Relaxed crystal structures

Li7RuRh (P3m1), relaxed in r2SCAN:
{"group": "P3m1", "cell": {"a": 4.294, "c": 7.9}, "sites": [["Li", "1a", 0, 0, 0], ["Li", "1c", "2/3", "1/3", 0.0876], ["Ru", "1b", "1/3", "2/3", 0.2192], ["Li", "1a", 0, 0, 0.3285], ["Li", "1c", "2/3", "1/3", 0.4221], ["Li", "1b", "1/3", "2/3", 0.5618], ["Li", "1a", 0, 0, 0.6789], ["Rh", "1c", "2/3", "1/3", 0.7585], ["Li", "1b", "1/3", "2/3", 0.8794]]}

Li6NiSi2 (P3m1), relaxed in r2SCAN:
{"group": "P3m1", "cell": {"a": 4.187, "c": 7.746}, "sites": [["Li", "1a", 0, 0, 0], ["Ni", "1c", "2/3", "1/3", 0.1112], ["Si", "1b", "1/3", "2/3", 0.2214], ["Li", "1a", 0, 0, 0.3059], ["Li", "1c", "2/3", "1/3", 0.4342], ["Li", "1b", "1/3", "2/3", 0.5894], ["Li", "1a", 0, 0, 0.6858], ["Si", "1c", "2/3", "1/3", 0.8008], ["Li", "1b", "1/3", "2/3", 0.91]]}

Li6PtSi2 (P3m1), relaxed in PBEsol:
{"group": "P3m1", "cell": {"a": 4.222, "c": 7.789}, "sites": [["Li", "1a", 0, 0, 0], ["Si", "1a", 0, 0, 0.3222], ["Si", "1a", 0, 0, 0.6506], ["Pt", "1c", "2/3", "1/3", 0.2246], ["Li", "1c", "2/3", "1/3", 0.5421], ["Li", "1c", "2/3", "1/3", 0.8598], ["Li", "1b", "1/3", "2/3", 0.1267], ["Li", "1b", "1/3", "2/3", 0.4422], ["Li", "1b", "1/3", "2/3", 0.7574]]}

Li6PdSi2 (P3m1), relaxed in r2SCAN:
{"group": "P3m1", "cell": {"a": 4.282, "c": 7.85}, "sites": [["Li", "1a", 0, 0, 0], ["Si", "1a", 0, 0, 0.3288], ["Si", "1a", 0, 0, 0.6455], ["Pd", "1c", "2/3", "1/3", 0.2214], ["Li", "1c", "2/3", "1/3", 0.5326], ["Li", "1c", "2/3", "1/3", 0.8477], ["Li", "1b", "1/3", "2/3", 0.1366], ["Li", "1b", "1/3", "2/3", 0.4496], ["Li", "1b", "1/3", "2/3", 0.7619]]}

Li6NiSi2 (R-3m), relaxed in r2SCAN:
{"group": "R-3m", "cell": {"a": 4.397, "c": 25.265}, "sites": [["Ni", "3a", 0, 0, 0], ["Si", "6c", 0, 0, 0.0864], ["Li", "6c", 0, 0, 0.1919], ["Li", "6c", 0, 0, 0.3002], ["Li", "6c", 0, 0, 0.4103]]}

Li2CaSi3 (Cmcm), relaxed in PBEsol:
{"group": "Cmcm", "cell": {"a": 4.278, "b": 25.233, "c": 3.812}, "sites": [["Si", "4c", 0, 0.026, 0.25], ["Si", "4c", 0, 0.1203, 0.25], ["Si", "4c", 0, 0.8214, 0.25], ["Ca", "4c", 0, 0.4287, 0.25], ["Li", "4c", 0, 0.6741, 0.25], ["Li", "4c", 0, 0.2526, 0.25]]}

Li5PdCuSi2 (P3m1), relaxed in r2SCAN:
{"group": "P3m1", "cell": {"a": 4.11, "c": 8.461}, "sites": [["Pd", "1a", 0, 0, 0], ["Si", "1c", "2/3", "1/3", 0.041], ["Li", "1b", "1/3", "2/3", 0.1864], ["Li", "1a", 0, 0, 0.3199], ["Cu", "1c", "2/3", "1/3", 0.4551], ["Si", "1b", "1/3", "2/3", 0.5056], ["Li", "1a", 0, 0, 0.6293], ["Li", "1c", "2/3", "1/3", 0.7392], ["Li", "1b", "1/3", "2/3", 0.8633]]}

Li5NiCuSi2 (P3m1), relaxed in PBEsol:
{"group": "P3m1", "cell": {"a": 3.997, "c": 8.263}, "sites": [["Ni", "1a", 0, 0, 0], ["Si", "1c", "2/3", "1/3", 0.0392], ["Li", "1b", "1/3", "2/3", 0.1823], ["Li", "1a", 0, 0, 0.3091], ["Cu", "1c", "2/3", "1/3", 0.441], ["Si", "1b", "1/3", "2/3", 0.502], ["Li", "1a", 0, 0, 0.6288], ["Li", "1c", "2/3", "1/3", 0.7344], ["Li", "1b", "1/3", "2/3", 0.8674]]}

Li5NiCuSi2 (P3m1), relaxed in PBEsol:
{"group": "P3m1", "cell": {"a": 4.012, "c": 8.126}, "sites": [["Si", "1a", 0, 0, 0.775], ["Ni", "1c", "2/3", "1/3", 0.8159], ["Li", "1b", "1/3", "2/3", 0.9616], ["Li", "1a", 0, 0, 0.0919], ["Cu", "1c", "2/3", "1/3", 0.2169], ["Si", "1b", "1/3", "2/3", 0.2838], ["Li", "1a", 0, 0, 0.4084], ["Li", "1c", "2/3", "1/3", 0.5177], ["Li", "1b", "1/3", "2/3", 0.6443]]}

Li5NiCuSi2 (P3m1), relaxed in r2SCAN:
{"group": "P3m1", "cell": {"a": 4.029, "c": 8.344}, "sites": [["Si", "1a", 0, 0, 0.775], ["Ni", "1c", "2/3", "1/3", 0.8078], ["Li", "1b", "1/3", "2/3", 0.958], ["Li", "1a", 0, 0, 0.0931], ["Cu", "1c", "2/3", "1/3", 0.2288], ["Si", "1b", "1/3", "2/3", 0.2812], ["Li", "1a", 0, 0, 0.4051], ["Li", "1c", "2/3", "1/3", 0.5199], ["Li", "1b", "1/3", "2/3", 0.6461]]}

Li5NiCuSi2 (P3m1), relaxed in r2SCAN:
{"group": "P3m1", "cell": {"a": 3.986, "c": 8.947}, "sites": [["Si", "1a", 0, 0, 0.16], ["Si", "1a", 0, 0, 0.7328], ["Li", "1a", 0, 0, 0.4431], ["Ni", "1b", "1/3", "2/3", 0.1877], ["Li", "1b", "1/3", "2/3", 0.5836], ["Li", "1b", "1/3", "2/3", 0.8842], ["Cu", "1c", "2/3", "1/3", 0.7077], ["Li", "1c", "2/3", "1/3", 0.3075], ["Li", "1c", "2/3", "1/3", 0.0151]]}

Li5NiCuSi2 (P21/m), relaxed in r2SCAN:
{"group": "P2_1/m", "cell": {"a": 7.018, "b": 4.033, "c": 8.303, "beta": 89.56}, "sites": [["Li", "2e", 0.2504, 0.25, 0.0013], ["Ni", "2e", 0.247, 0.25, 0.2874], ["Cu", "2e", 0.2508, 0.25, 0.708], ["Si", "2e", 0.5732, 0.25, 0.2456], ["Si", "2e", 0.9078, 0.25, 0.7499], ["Li", "2e", 0.9161, 0.25, 0.1267], ["Li", "2e", 0.5832, 0.25, 0.883], ["Li", "2e", 0.9144, 0.25, 0.4325], ["Li", "2e", 0.5833, 0.25, 0.5685]]}

Li5NiCuSi2 (P3m1), relaxed in r2SCAN:
{"group": "P3m1", "cell": {"a": 4.085, "c": 7.673}, "sites": [["Cu", "1a", 0, 0, 0], ["Si", "1c", "2/3", "1/3", 0.0532], ["Ni", "1b", "1/3", "2/3", 0.1782], ["Li", "1a", 0, 0, 0.3112], ["Li", "1c", "2/3", "1/3", 0.3734], ["Si", "1b", "1/3", "2/3", 0.4908], ["Li", "1a", 0, 0, 0.6345], ["Li", "1c", "2/3", "1/3", 0.6997], ["Li", "1b", "1/3", "2/3", 0.8552]]}
